Relaxed structures from a DFT study of the reaction Si-H* + BCl3 → Si-BCl2* + HCl (ligand exchange on a hydrogen-ended surface) on Si0.5Ge0.5(100)-(2×1), with one H on each dimer atom

They can include metastable forms and reference structures, such as a clean host or a free molecule. Learned potentials proposed many of the starting structures, and made any amorphous part.

A slab (BCl3Ge28H24Si28), relaxed in r2SCAN+rVV10 with the first 32 atoms held:
84
Lattice="11.0667 0 0 0 11.0667 0 0 0 27.5" pbc="T T F"
H 3.598 0.842 6.015
H 9.121 0.841 6.005
H 4.704 1.916 6.021
H 10.257 1.954 6.036
H 0.807 3.582 6.037
H 6.372 3.599 6.017
H 1.93 4.685 6.029
H 7.483 4.721 6.046
H 9.133 6.326 6.044
H 3.584 6.371 6
H 4.724 7.489 6.036
H 10.237 7.505 6.044
H 0.831 9.102 6.049
H 6.342 9.119 6.042
H 1.928 10.234 6.017
H 7.467 10.225 6.018
Ge 2.767 0 6.959
Ge 8.3 0 6.959
Si 0 2.767 6.959
Ge 5.533 2.767 6.959
Ge 2.767 5.533 6.959
Si 8.3 5.533 6.959
Si 0 8.3 6.959
Si 5.533 8.3 6.959
Si 1.383 1.383 8.343
Ge 6.917 1.383 8.343
Si 4.15 4.15 8.343
Ge 9.683 4.15 8.343
Si 1.383 6.917 8.343
Si 6.917 6.917 8.343
Ge 4.15 9.683 8.343
Ge 9.683 9.683 8.343
Si 2.726 2.807 9.675
Si 0.05 5.515 9.702
Ge 5.533 5.533 9.721
Ge 2.752 8.278 9.742
Si 8.258 8.304 9.689
Si 5.552 11.047 9.713
Ge 11.064 0.045 9.761
Ge 8.332 2.738 9.786
Ge 4.123 1.385 10.983
Ge 9.666 6.903 10.987
Si 1.367 4.13 11.133
Si 6.933 4.16 11.058
Si 1.393 9.7 11.057
Si 9.713 1.396 11.231
Ge 4.162 6.921 11.22
Ge 6.907 9.669 11.171
Si 2.774 11.055 12.347
Ge 5.539 2.772 12.369
Si 8.281 5.54 12.35
Ge 11.047 8.329 12.37
Si 0.034 2.766 12.574
Ge 2.728 5.494 12.613
Si 5.538 8.306 12.638
Ge 8.338 11.06 12.645
Si 1.463 1.291 13.802
Ge 9.631 4.237 13.848
Si 6.99 6.835 13.832
Si 4.082 9.776 13.835
Ge 6.83 1.44 13.947
Ge 4.225 4.078 13.944
Ge 1.285 6.987 13.928
Si 9.772 9.607 13.929
Si 0.522 10.596 15.049
Si 4.985 0.459 15.112
Ge 3.252 2.181 15.139
Si 6.063 5.081 15.107
Si 10.524 6.046 15.133
Ge 8.792 7.767 15.123
Ge 2.267 8.876 15.123
Ge 7.777 3.334 15.164
H 0.218 11.053 16.437
H 5.315 0.042 16.506
H 5.72 5.5 16.498
H 10.862 5.646 16.531
H 8.34 8.101 16.548
H 2.814 2.518 16.574
H 8.191 3.015 16.608
H 2.656 8.549 16.574
Cl 8.286 11.019 17.521
B 9.741 10.785 18.453
Cl 10.373 9.18 18.697
Cl 10.53 1.087 19.181

A slab (BCl3Ge28H24Si28), relaxed in r2SCAN+rVV10 with the first 32 atoms held:
84
Lattice="11.0667 0 0 0 11.0667 0 0 0 27.5" pbc="T T F"
H 3.598 0.842 6.015
H 9.121 0.841 6.005
H 4.704 1.916 6.021
H 10.257 1.954 6.036
H 0.807 3.582 6.037
H 6.372 3.599 6.017
H 1.93 4.685 6.029
H 7.483 4.721 6.046
H 9.133 6.326 6.044
H 3.584 6.371 6
H 4.724 7.489 6.036
H 10.237 7.505 6.044
H 0.831 9.102 6.049
H 6.342 9.119 6.042
H 1.928 10.234 6.017
H 7.467 10.225 6.018
Ge 2.767 0 6.959
Ge 8.3 0 6.959
Si 0 2.767 6.959
Ge 5.533 2.767 6.959
Ge 2.767 5.533 6.959
Si 8.3 5.533 6.959
Si 0 8.3 6.959
Si 5.533 8.3 6.959
Si 1.383 1.383 8.343
Ge 6.917 1.383 8.343
Si 4.15 4.15 8.343
Ge 9.683 4.15 8.343
Si 1.383 6.917 8.343
Si 6.917 6.917 8.343
Ge 4.15 9.683 8.343
Ge 9.683 9.683 8.343
Si 2.724 2.808 9.674
Si 0.05 5.513 9.702
Ge 5.533 5.534 9.721
Ge 2.754 8.278 9.742
Si 8.258 8.303 9.688
Si 5.55 11.047 9.714
Ge 11.064 0.046 9.761
Ge 8.332 2.741 9.787
Ge 4.119 1.385 10.982
Ge 9.665 6.899 10.985
Si 1.367 4.129 11.135
Si 6.933 4.163 11.06
Si 1.395 9.701 11.056
Si 9.715 1.399 11.23
Ge 4.162 6.92 11.222
Ge 6.907 9.666 11.169
Ge 5.535 2.775 12.364
Si 8.28 5.543 12.357
Ge 11.052 8.322 12.362
Si 2.771 11.058 12.351
Si 0.035 2.767 12.58
Ge 2.728 5.492 12.617
Si 5.539 8.306 12.64
Ge 8.34 11.059 12.637
Si 1.462 1.29 13.815
Si 6.99 6.838 13.843
Si 4.082 9.778 13.832
Ge 6.827 1.438 13.934
Ge 4.225 4.075 13.948
Ge 9.632 4.24 13.854
Ge 1.285 6.987 13.93
Si 9.779 9.605 13.911
Si 4.993 0.456 15.111
Ge 3.257 2.177 15.148
Si 6.065 5.076 15.113
Si 10.521 6.053 15.139
Ge 8.794 7.784 15.125
Ge 2.273 8.876 15.122
Si 0.514 10.59 15.055
Ge 7.777 3.324 15.16
H 0.152 11.032 16.434
H 5.347 0.038 16.5
H 5.721 5.489 16.505
H 10.859 5.649 16.536
H 8.357 8.157 16.549
H 2.825 2.517 16.583
H 8.186 2.981 16.603
H 2.689 8.533 16.558
Cl 0.077 8.429 18.41
B 0.431 10.071 18.876
Cl 2.079 10.631 18.909
Cl 10.204 0.068 19.35

A slab (BCl3Ge28H24Si28), relaxed in r2SCAN+rVV10 with the first 32 atoms held:
84
Lattice="11.0667 0 0 0 11.0667 0 0 0 27.5" pbc="T T F"
H 3.598 0.842 6.015
H 9.121 0.841 6.005
H 4.704 1.916 6.021
H 10.257 1.954 6.036
H 0.807 3.582 6.037
H 6.372 3.599 6.017
H 1.93 4.685 6.029
H 7.483 4.721 6.046
H 9.133 6.326 6.044
H 3.584 6.371 6
H 4.724 7.489 6.036
H 10.237 7.505 6.044
H 0.831 9.102 6.049
H 6.342 9.119 6.042
H 1.928 10.234 6.017
H 7.467 10.225 6.018
Ge 2.767 0 6.959
Ge 8.3 0 6.959
Si 0 2.767 6.959
Ge 5.533 2.767 6.959
Ge 2.767 5.533 6.959
Si 8.3 5.533 6.959
Si 0 8.3 6.959
Si 5.533 8.3 6.959
Si 1.383 1.383 8.343
Ge 6.917 1.383 8.343
Si 4.15 4.15 8.343
Ge 9.683 4.15 8.343
Si 1.383 6.917 8.343
Si 6.917 6.917 8.343
Ge 4.15 9.683 8.343
Ge 9.683 9.683 8.343
Si 2.725 2.809 9.674
Si 0.051 5.513 9.703
Ge 5.531 5.534 9.719
Ge 2.754 8.277 9.742
Si 8.26 8.303 9.688
Si 5.55 11.047 9.715
Ge 11.065 0.043 9.76
Ge 8.332 2.74 9.787
Ge 4.119 1.387 10.983
Ge 9.669 6.902 10.988
Si 1.37 4.13 11.136
Si 6.93 4.163 11.057
Si 1.395 9.699 11.057
Si 9.716 1.396 11.227
Ge 4.162 6.918 11.223
Ge 6.908 9.666 11.168
Si 8.276 5.545 12.348
Si 2.768 11.061 12.349
Ge 5.534 2.777 12.367
Ge 11.059 8.32 12.371
Si 0.039 2.762 12.574
Ge 2.731 5.492 12.623
Si 5.538 8.306 12.638
Ge 8.343 11.057 12.636
Si 1.46 1.288 13.82
Ge 9.628 4.234 13.831
Si 6.99 6.838 13.841
Si 4.082 9.779 13.825
Ge 6.83 1.436 13.93
Ge 1.297 6.987 13.946
Si 9.784 9.607 13.915
Ge 4.226 4.074 13.957
Si 4.995 0.453 15.106
Ge 3.258 2.172 15.149
Si 6.074 5.074 15.111
Si 10.513 6.044 15.113
Ge 8.798 7.782 15.121
Ge 2.275 8.891 15.125
Si 0.512 10.594 15.073
Ge 7.783 3.321 15.152
H 5.347 0.031 16.494
H 5.751 5.488 16.509
H 10.807 5.6 16.507
H 0.17 11.007 16.466
H 2.828 2.499 16.586
H 8.199 2.984 16.594
H 8.382 8.138 16.556
H 2.704 8.586 16.564
Cl 2.772 5.633 17.528
B 1.35 5.908 18.5
Cl 0.74 7.526 18.717
Cl 0.58 4.568 19.299

A slab (BCl3Ge28H24Si28), relaxed in r2SCAN+rVV10 with the first 32 atoms held:
84
Lattice="11.0667 0 0 0 11.0667 0 0 0 27.5" pbc="T T F"
H 3.598 0.842 6.015
H 9.121 0.841 6.006
H 4.704 1.916 6.021
H 10.257 1.954 6.036
H 0.807 3.582 6.037
H 6.372 3.599 6.017
H 1.93 4.685 6.029
H 7.483 4.721 6.046
H 9.133 6.326 6.044
H 3.584 6.371 6
H 4.724 7.488 6.036
H 10.237 7.505 6.044
H 0.831 9.102 6.049
H 6.342 9.119 6.042
H 1.928 10.234 6.017
H 7.467 10.225 6.018
Ge 2.767 0 6.959
Ge 8.3 0 6.959
Si 0 2.767 6.959
Ge 5.533 2.767 6.959
Ge 2.767 5.533 6.959
Si 8.3 5.533 6.959
Si 0 8.3 6.959
Si 5.533 8.3 6.959
Si 1.383 1.383 8.343
Ge 6.917 1.383 8.343
Si 4.15 4.15 8.343
Ge 9.683 4.15 8.343
Si 1.383 6.917 8.343
Si 6.917 6.917 8.343
Ge 4.15 9.683 8.343
Ge 9.683 9.683 8.343
Si 2.725 2.808 9.675
Si 0.052 5.512 9.702
Ge 5.532 5.534 9.721
Ge 2.753 8.277 9.741
Si 8.259 8.303 9.689
Si 5.549 11.048 9.714
Ge 11.064 0.045 9.761
Ge 8.331 2.74 9.787
Ge 4.118 1.385 10.985
Ge 9.67 6.901 10.984
Si 1.369 4.13 11.137
Si 6.931 4.162 11.059
Si 1.395 9.699 11.055
Si 9.715 1.399 11.229
Ge 4.16 6.917 11.223
Ge 6.906 9.668 11.168
Si 8.283 5.543 12.347
Ge 5.531 2.777 12.369
Ge 11.055 8.323 12.366
Si 2.769 11.055 12.351
Si 0.038 2.765 12.578
Ge 2.727 5.493 12.624
Si 5.534 8.307 12.635
Ge 8.34 11.06 12.634
Si 1.46 1.286 13.815
Ge 9.632 4.239 13.846
Si 6.993 6.842 13.826
Si 4.08 9.775 13.834
Ge 6.828 1.437 13.932
Ge 1.287 6.989 13.941
Si 9.78 9.61 13.91
Ge 4.219 4.073 13.96
Si 4.996 0.451 15.109
Ge 3.256 2.164 15.15
Si 6.077 5.078 15.09
Si 10.512 6.054 15.132
Ge 8.791 7.786 15.114
Ge 2.266 8.886 15.129
Si 0.508 10.596 15.067
Ge 7.78 3.323 15.155
H 5.347 0.034 16.499
H 5.769 5.525 16.479
H 10.824 5.651 16.534
H 8.358 8.151 16.543
H 0.163 11.013 16.459
H 2.816 2.476 16.585
H 8.184 2.992 16.602
H 2.67 8.568 16.575
Cl 2.646 5.487 17.388
B 4.06 5.405 18.404
Cl 4.73 3.858 18.839
Cl 4.763 6.871 19.022

A slab (BCl2Ge28H23Si28), relaxed in r2SCAN+rVV10 with the first 32 atoms held:
82
Lattice="11.0667 0 0 0 11.0667 0 0 0 27.5" pbc="T T F"
H 3.598 0.842 6.015
H 9.121 0.841 6.005
H 4.704 1.916 6.021
H 10.257 1.954 6.036
H 0.807 3.582 6.037
H 6.372 3.599 6.017
H 1.93 4.685 6.029
H 7.483 4.721 6.046
H 9.133 6.326 6.044
H 3.584 6.371 6
H 4.724 7.489 6.036
H 10.237 7.505 6.044
H 0.831 9.102 6.049
H 6.342 9.119 6.042
H 1.928 10.234 6.017
H 7.467 10.225 6.018
Ge 2.767 0 6.959
Ge 8.3 0 6.959
Si 0 2.767 6.959
Ge 5.533 2.767 6.959
Ge 2.767 5.533 6.959
Si 8.3 5.533 6.959
Si 0 8.3 6.959
Si 5.533 8.3 6.959
Si 1.383 1.383 8.343
Ge 6.917 1.383 8.343
Si 4.15 4.15 8.343
Ge 9.683 4.15 8.343
Si 1.383 6.917 8.343
Si 6.917 6.917 8.343
Ge 4.15 9.683 8.343
Ge 9.683 9.683 8.343
Si 2.725 2.807 9.675
Si 0.052 5.513 9.702
Ge 5.533 5.534 9.722
Ge 2.753 8.278 9.742
Si 8.258 8.303 9.688
Si 5.55 11.046 9.713
Ge 11.065 0.046 9.761
Ge 8.332 2.741 9.786
Ge 4.115 1.379 10.983
Ge 9.667 6.899 10.983
Si 1.369 4.129 11.136
Si 6.934 4.164 11.06
Si 1.396 9.702 11.057
Si 9.715 1.399 11.23
Ge 4.163 6.922 11.223
Ge 6.903 9.665 11.168
Ge 5.54 2.765 12.359
Si 8.281 5.547 12.354
Ge 11.052 8.324 12.36
Si 2.77 11.054 12.36
Si 0.036 2.767 12.579
Ge 2.73 5.497 12.618
Si 5.534 8.309 12.645
Ge 8.339 11.055 12.631
Si 1.459 1.292 13.818
Si 6.992 6.844 13.836
Ge 6.823 1.427 13.932
Ge 4.228 4.067 13.938
Ge 9.631 4.24 13.85
Ge 1.283 6.989 13.93
Si 9.778 9.608 13.907
Si 4.077 9.773 13.85
Si 4.99 0.455 15.122
Si 6.083 5.079 15.103
Si 10.52 6.052 15.135
Ge 8.798 7.786 15.12
Ge 2.249 8.884 15.128
Si 0.501 10.6 15.064
Ge 3.256 2.179 15.151
Ge 7.778 3.31 15.153
H 5.348 0.045 16.511
H 10.861 5.654 16.533
H 8.379 8.16 16.549
H 0.153 11.013 16.456
H 2.814 2.523 16.581
H 8.18 2.982 16.6
H 2.616 8.556 16.581
B 5.493 5.582 16.944
Cl 5.24 7.262 17.378
Cl 5.158 4.345 18.138

A slab (BCl2Ge28H23Si28), relaxed in r2SCAN+rVV10 with the first 32 atoms held:
82
Lattice="11.0667 0 0 0 11.0667 0 0 0 27.5" pbc="T T F"
H 3.598 0.842 6.015
H 9.121 0.841 6.005
H 4.704 1.916 6.021
H 10.257 1.954 6.036
H 0.807 3.582 6.037
H 6.372 3.599 6.017
H 1.93 4.685 6.029
H 7.483 4.721 6.046
H 9.133 6.326 6.044
H 3.584 6.371 6
H 4.724 7.489 6.036
H 10.237 7.505 6.044
H 0.831 9.102 6.049
H 6.342 9.119 6.042
H 1.928 10.234 6.017
H 7.467 10.225 6.018
Ge 2.767 0 6.959
Ge 8.3 0 6.959
Si 0 2.767 6.959
Ge 5.533 2.767 6.959
Ge 2.767 5.533 6.959
Si 8.3 5.533 6.959
Si 0 8.3 6.959
Si 5.533 8.3 6.959
Si 1.383 1.383 8.343
Ge 6.917 1.383 8.343
Si 4.15 4.15 8.343
Ge 9.683 4.15 8.343
Si 1.383 6.917 8.343
Si 6.917 6.917 8.343
Ge 4.15 9.683 8.343
Ge 9.683 9.683 8.343
Si 2.725 2.806 9.676
Si 0.051 5.509 9.701
Ge 5.533 5.534 9.722
Ge 2.754 8.28 9.741
Si 8.258 8.303 9.687
Si 5.549 11.047 9.713
Ge 11.064 0.047 9.761
Ge 8.334 2.741 9.786
Ge 4.119 1.384 10.987
Ge 9.664 6.896 10.98
Si 1.365 4.124 11.137
Si 6.935 4.162 11.059
Si 1.396 9.703 11.057
Si 9.714 1.399 11.232
Ge 4.163 6.922 11.221
Ge 6.906 9.67 11.167
Ge 5.541 2.772 12.365
Si 8.28 5.544 12.356
Ge 11.05 8.32 12.353
Si 2.771 11.056 12.36
Si 0.033 2.762 12.59
Ge 2.728 5.492 12.609
Si 5.54 8.31 12.638
Ge 8.336 11.063 12.637
Si 1.464 1.287 13.832
Si 6.99 6.843 13.84
Si 4.09 9.782 13.84
Ge 6.832 1.442 13.945
Ge 4.225 4.077 13.934
Ge 9.63 4.242 13.856
Ge 1.284 6.986 13.92
Si 9.777 9.603 13.894
Si 4.995 0.462 15.122
Ge 3.264 2.189 15.15
Si 6.055 5.086 15.103
Si 10.523 6.057 15.134
Ge 8.798 7.787 15.118
Ge 2.277 8.869 15.115
Si 0.503 10.567 15.068
Ge 7.768 3.34 15.164
H 5.344 0.045 16.512
H 5.705 5.499 16.494
H 10.865 5.661 16.531
H 8.373 8.16 16.545
H 2.849 2.564 16.579
H 8.165 3.029 16.615
H 2.66 8.531 16.565
B 0.016 0.069 16.926
Cl 9.402 0.327 17.355
Cl 1.24 0.328 18.148

A slab (BCl2Ge28H23Si28), relaxed in r2SCAN+rVV10 with the first 32 atoms held:
82
Lattice="11.0667 0 0 0 11.0667 0 0 0 27.5" pbc="T T F"
H 3.598 0.842 6.015
H 9.121 0.841 6.005
H 4.704 1.916 6.021
H 10.257 1.954 6.036
H 0.807 3.582 6.037
H 6.372 3.599 6.017
H 1.93 4.685 6.029
H 7.483 4.721 6.046
H 9.133 6.326 6.044
H 3.584 6.371 6
H 4.724 7.489 6.036
H 10.237 7.505 6.044
H 0.831 9.102 6.049
H 6.342 9.119 6.042
H 1.928 10.234 6.017
H 7.467 10.225 6.018
Ge 2.767 0 6.959
Ge 8.3 0 6.959
Si 0 2.767 6.959
Ge 5.533 2.767 6.959
Ge 2.767 5.533 6.959
Si 8.3 5.533 6.959
Si 0 8.3 6.959
Si 5.533 8.3 6.959
Si 1.383 1.383 8.343
Ge 6.917 1.383 8.343
Si 4.15 4.15 8.343
Ge 9.683 4.15 8.343
Si 1.383 6.917 8.343
Si 6.917 6.917 8.343
Ge 4.15 9.683 8.343
Ge 9.683 9.683 8.343
Si 2.725 2.807 9.674
Si 0.05 5.512 9.702
Ge 5.534 5.534 9.722
Ge 2.755 8.279 9.741
Si 8.259 8.302 9.689
Si 5.55 11.043 9.713
Ge 11.065 0.046 9.761
Ge 8.333 2.742 9.786
Ge 4.118 1.38 10.979
Ge 9.668 6.901 10.987
Si 1.366 4.13 11.133
Si 6.936 4.165 11.061
Si 1.398 9.702 11.055
Si 9.715 1.401 11.23
Ge 4.163 6.921 11.223
Ge 6.906 9.664 11.172
Ge 5.536 2.77 12.355
Si 8.284 5.544 12.361
Ge 11.06 8.323 12.362
Si 2.769 11.058 12.355
Si 0.038 2.767 12.579
Ge 2.724 5.497 12.612
Si 5.536 8.305 12.648
Ge 8.34 11.06 12.634
Si 1.459 1.29 13.819
Si 4.082 9.781 13.841
Ge 6.827 1.44 13.931
Ge 4.221 4.071 13.923
Ge 9.641 4.246 13.855
Si 6.997 6.84 13.851
Ge 1.291 6.991 13.936
Si 9.783 9.609 13.903
Si 4.993 0.464 15.113
Ge 3.257 2.184 15.142
Si 6.049 5.061 15.105
Si 10.528 6.058 15.144
Ge 8.805 7.793 15.126
Ge 2.263 8.889 15.128
Si 0.505 10.598 15.065
Ge 7.784 3.324 15.154
H 5.346 0.05 16.503
H 10.868 5.658 16.541
H 8.394 8.193 16.548
H 0.157 11.011 16.457
H 2.829 2.532 16.575
H 8.177 2.991 16.603
H 2.655 8.572 16.579
B 5.573 5.637 16.963
Cl 3.896 5.803 17.444
Cl 6.819 5.991 18.14

A slab (BCl2Ge28H23Si28), relaxed in r2SCAN+rVV10 with the first 32 atoms held:
82
Lattice="11.0667 0 0 0 11.0667 0 0 0 27.5" pbc="T T F"
H 3.598 0.842 6.015
H 9.121 0.841 6.006
H 4.704 1.916 6.021
H 10.257 1.954 6.036
H 0.807 3.582 6.037
H 6.372 3.599 6.017
H 1.93 4.685 6.029
H 7.483 4.721 6.046
H 9.133 6.326 6.044
H 3.584 6.371 6
H 4.724 7.488 6.036
H 10.237 7.505 6.044
H 0.831 9.102 6.049
H 6.342 9.119 6.042
H 1.928 10.234 6.017
H 7.467 10.225 6.018
Ge 2.767 0 6.959
Ge 8.3 0 6.959
Si 0 2.767 6.959
Ge 5.533 2.767 6.959
Ge 2.767 5.533 6.959
Si 8.3 5.533 6.959
Si 0 8.3 6.959
Si 5.533 8.3 6.959
Si 1.383 1.383 8.343
Ge 6.917 1.383 8.343
Si 4.15 4.15 8.343
Ge 9.683 4.15 8.343
Si 1.383 6.917 8.343
Si 6.917 6.917 8.343
Ge 4.15 9.683 8.343
Ge 9.683 9.683 8.343
Si 2.724 2.807 9.675
Si 0.052 5.513 9.702
Ge 5.533 5.534 9.722
Ge 2.753 8.278 9.742
Si 8.258 8.303 9.688
Si 5.55 11.046 9.713
Ge 11.064 0.045 9.761
Ge 8.332 2.741 9.787
Ge 4.115 1.379 10.983
Ge 9.667 6.899 10.983
Si 1.368 4.129 11.136
Si 6.934 4.164 11.06
Si 1.396 9.701 11.057
Si 9.714 1.399 11.23
Ge 4.163 6.922 11.223
Ge 6.903 9.666 11.168
Ge 5.54 2.765 12.359
Si 8.281 5.546 12.355
Ge 11.052 8.324 12.36
Si 2.77 11.054 12.36
Si 0.036 2.767 12.579
Ge 2.73 5.496 12.618
Si 5.534 8.31 12.645
Ge 8.339 11.056 12.632
Si 1.46 1.291 13.818
Si 6.993 6.845 13.837
Si 4.077 9.774 13.85
Ge 6.822 1.427 13.932
Ge 4.227 4.066 13.937
Ge 9.63 4.24 13.851
Ge 1.283 6.989 13.93
Si 9.779 9.608 13.907
Si 4.99 0.456 15.121
Si 6.081 5.08 15.101
Si 10.521 6.052 15.135
Ge 8.798 7.786 15.121
Ge 2.25 8.883 15.128
Si 0.502 10.6 15.064
Ge 3.255 2.179 15.151
Ge 7.777 3.311 15.153
H 5.347 0.045 16.511
H 10.861 5.655 16.533
H 8.38 8.16 16.549
H 0.155 11.012 16.457
H 2.812 2.522 16.58
H 8.177 2.984 16.601
H 2.62 8.555 16.581
B 5.488 5.577 16.944
Cl 5.256 7.255 17.394
Cl 5.131 4.333 18.124

A slab (BCl2Ge28H23Si28), relaxed in r2SCAN+rVV10 with the first 32 atoms held:
82
Lattice="11.0667 0 0 0 11.0667 0 0 0 27.5" pbc="T T F"
H 3.598 0.842 6.015
H 9.121 0.841 6.006
H 4.704 1.916 6.021
H 10.257 1.954 6.036
H 0.807 3.582 6.037
H 6.372 3.599 6.017
H 1.93 4.685 6.029
H 7.483 4.721 6.046
H 9.133 6.326 6.044
H 3.584 6.371 6
H 4.724 7.488 6.036
H 10.237 7.505 6.044
H 0.831 9.102 6.049
H 6.342 9.119 6.042
H 1.928 10.234 6.017
H 7.467 10.225 6.018
Ge 2.767 0 6.959
Ge 8.3 0 6.959
Si 0 2.767 6.959
Ge 5.533 2.767 6.959
Ge 2.767 5.533 6.959
Si 8.3 5.533 6.959
Si 0 8.3 6.959
Si 5.533 8.3 6.959
Si 1.383 1.383 8.343
Ge 6.917 1.383 8.343
Si 4.15 4.15 8.343
Ge 9.683 4.15 8.343
Si 1.383 6.917 8.343
Si 6.917 6.917 8.343
Ge 4.15 9.683 8.343
Ge 9.683 9.683 8.343
Si 2.725 2.807 9.675
Si 0.05 5.512 9.705
Ge 5.532 5.533 9.72
Ge 2.753 8.277 9.742
Si 8.259 8.303 9.688
Si 5.549 11.047 9.715
Ge 11.063 0.046 9.758
Ge 8.332 2.741 9.786
Ge 4.118 1.385 10.985
Ge 9.664 6.9 10.988
Si 1.367 4.126 11.137
Si 6.932 4.164 11.058
Si 1.397 9.705 11.053
Si 9.718 1.399 11.228
Ge 4.161 6.917 11.222
Ge 6.907 9.666 11.169
Ge 5.536 2.776 12.363
Si 8.279 5.541 12.356
Ge 11.049 8.334 12.358
Si 2.767 11.059 12.357
Si 0.04 2.76 12.584
Ge 2.73 5.487 12.619
Si 5.536 8.303 12.639
Ge 8.342 11.061 12.633
Si 1.463 1.288 13.833
Ge 9.628 4.23 13.846
Si 6.989 6.838 13.845
Si 4.078 9.77 13.832
Ge 6.83 1.436 13.928
Ge 1.284 6.995 13.921
Si 9.787 9.616 13.912
Ge 4.23 4.075 13.951
Si 5 0.448 15.103
Ge 3.272 2.171 15.15
Si 6.069 5.074 15.115
Si 10.503 6.048 15.126
Ge 8.794 7.798 15.116
Ge 2.267 8.876 15.13
Si 0.512 10.593 15.083
Ge 7.777 3.317 15.163
H 5.355 0.032 16.492
H 5.728 5.484 16.509
H 0.164 11.002 16.476
H 2.871 2.501 16.593
H 8.174 2.974 16.609
H 8.38 8.157 16.55
H 2.686 8.541 16.568
B 0.027 5.581 16.974
Cl 0.303 3.916 17.444
Cl 0.332 6.849 18.141
